Relaxed structures: F-43m BP(110) on Fd-3m La2Zr2O7(110)

6 cells of BP(110) on 1 of La2Zr2O7(110), with [1-1-1] along [1-10]; the film is strained by −2.8% and −2.8% in the plane and +1.0% along its normal. The learned potential PET-MAD placed the film on the substrate, for up to three pairs of terminations. DFT then relaxed up to 6 Å on each side of the interface, with the rest of the substrate held and the rest of the film rigid, and the same atoms of each slab alone.

The strained slab of F-43m BP(110) alone (84 B and 84 P atoms), relaxed in r2SCAN+rVV10:
168
Lattice="7.6252 0 0 0 10.7837 0 0 0 34.56" pbc="T T F"
P 6.641 0.126 6.57
P 4.1 1.923 6.57
P 1.558 3.721 6.57
P 6.641 5.518 6.571
P 4.099 7.315 6.57
P 1.557 9.112 6.57
B 0.836 0.003 7.082
B 5.92 1.8 7.082
B 3.377 3.598 7.082
B 0.835 5.395 7.083
B 5.918 7.192 7.083
B 3.377 8.99 7.083
P 1.626 1.12 8.387
B 3.537 1.126 8.367
B 0.995 2.923 8.367
P 6.71 2.917 8.387
P 4.168 4.714 8.386
B 6.078 4.72 8.368
P 1.626 6.512 8.387
B 3.537 6.518 8.368
B 0.995 8.315 8.368
P 6.709 8.309 8.387
P 4.168 10.106 8.387
B 6.078 10.112 8.367
B 0.996 0.229 10.022
P 6.705 0.214 9.994
P 4.163 2.012 9.994
B 6.079 2.025 10.021
P 1.621 3.809 9.994
B 3.537 3.823 10.021
B 0.995 5.62 10.021
P 6.704 5.606 9.994
P 4.162 7.404 9.994
B 6.078 7.418 10.021
P 1.621 9.201 9.994
B 3.537 9.215 10.022
P 1.624 1.118 11.626
B 3.54 1.131 11.62
B 0.998 2.928 11.62
P 6.708 2.915 11.626
P 4.165 4.712 11.626
B 6.081 4.725 11.62
P 1.624 6.509 11.626
B 3.539 6.523 11.62
B 0.997 8.32 11.62
P 6.707 8.306 11.626
P 4.166 10.104 11.626
B 6.081 10.117 11.62
B 0.998 0.231 13.237
P 6.707 0.216 13.237
P 4.165 2.013 13.237
B 6.081 2.028 13.237
P 1.623 3.811 13.237
B 3.54 3.825 13.237
B 0.998 5.623 13.237
P 6.707 5.608 13.237
P 4.165 7.405 13.237
B 6.081 7.42 13.237
P 1.623 9.203 13.237
B 3.54 9.217 13.237
P 1.623 1.115 14.854
B 3.54 1.129 14.854
B 0.998 2.927 14.854
P 6.707 2.912 14.854
P 4.165 4.709 14.854
B 6.081 4.724 14.854
P 1.623 6.507 14.854
B 3.54 6.521 14.854
B 0.998 8.319 14.854
P 6.707 8.304 14.854
P 4.165 10.101 14.854
B 6.081 10.116 14.854
B 0.998 0.231 16.471
P 6.707 0.216 16.47
P 4.165 2.013 16.47
B 6.081 2.028 16.471
P 1.623 3.811 16.47
B 3.54 3.825 16.471
B 0.998 5.623 16.471
P 6.707 5.608 16.47
P 4.165 7.405 16.47
B 6.081 7.42 16.471
P 1.623 9.203 16.47
B 3.54 9.217 16.471
P 1.623 1.115 18.087
B 3.54 1.129 18.087
B 0.998 2.927 18.087
P 6.707 2.912 18.087
P 4.165 4.709 18.087
B 6.081 4.724 18.087
P 1.623 6.507 18.087
B 3.54 6.521 18.087
B 0.998 8.319 18.087
P 6.707 8.304 18.087
P 4.165 10.101 18.087
B 6.081 10.116 18.087
B 0.998 0.231 19.704
P 6.707 0.216 19.704
P 4.165 2.013 19.704
B 6.081 2.028 19.704
P 1.623 3.811 19.704
B 3.54 3.825 19.704
B 0.998 5.623 19.704
P 6.707 5.608 19.704
P 4.165 7.405 19.704
B 6.081 7.42 19.704
P 1.623 9.203 19.704
B 3.54 9.217 19.704
P 1.623 1.115 21.321
B 3.54 1.129 21.321
B 0.998 2.927 21.321
P 6.707 2.912 21.321
P 4.165 4.709 21.321
B 6.081 4.724 21.321
P 1.623 6.507 21.321
B 3.54 6.521 21.321
B 0.998 8.319 21.321
P 6.707 8.304 21.321
P 4.165 10.101 21.321
B 6.081 10.116 21.321
B 0.998 0.231 22.938
P 6.707 0.216 22.938
P 4.165 2.013 22.938
B 6.081 2.028 22.938
P 1.623 3.811 22.938
B 3.54 3.825 22.938
B 0.998 5.623 22.938
P 6.707 5.608 22.938
P 4.165 7.405 22.938
B 6.081 7.42 22.938
P 1.623 9.203 22.938
B 3.54 9.217 22.938
B 3.539 1.128 24.54
B 0.997 2.926 24.54
B 6.081 4.723 24.54
B 3.539 6.52 24.54
B 0.997 8.317 24.54
B 6.081 10.115 24.54
P 1.62 1.111 24.562
P 6.704 2.908 24.562
P 4.162 4.706 24.562
P 1.62 6.503 24.562
P 6.704 8.3 24.562
P 4.162 10.098 24.562
B 0.997 0.23 26.201
P 6.711 0.224 26.167
P 4.169 2.021 26.167
B 6.08 2.027 26.201
P 1.627 3.819 26.167
B 3.538 3.824 26.201
B 0.997 5.622 26.201
P 6.711 5.616 26.167
P 4.169 7.413 26.167
B 6.08 7.419 26.201
P 1.627 9.21 26.167
B 3.538 9.216 26.201
B 3.384 0.914 27.475
B 0.842 2.712 27.475
B 5.925 4.509 27.475
B 3.384 6.306 27.475
B 0.842 8.103 27.475
B 5.925 9.901 27.475
P 1.57 1.044 27.977
P 6.653 2.841 27.977
P 4.112 4.638 27.977
P 1.57 6.435 27.977
P 6.653 8.233 27.977
P 4.112 10.03 27.977
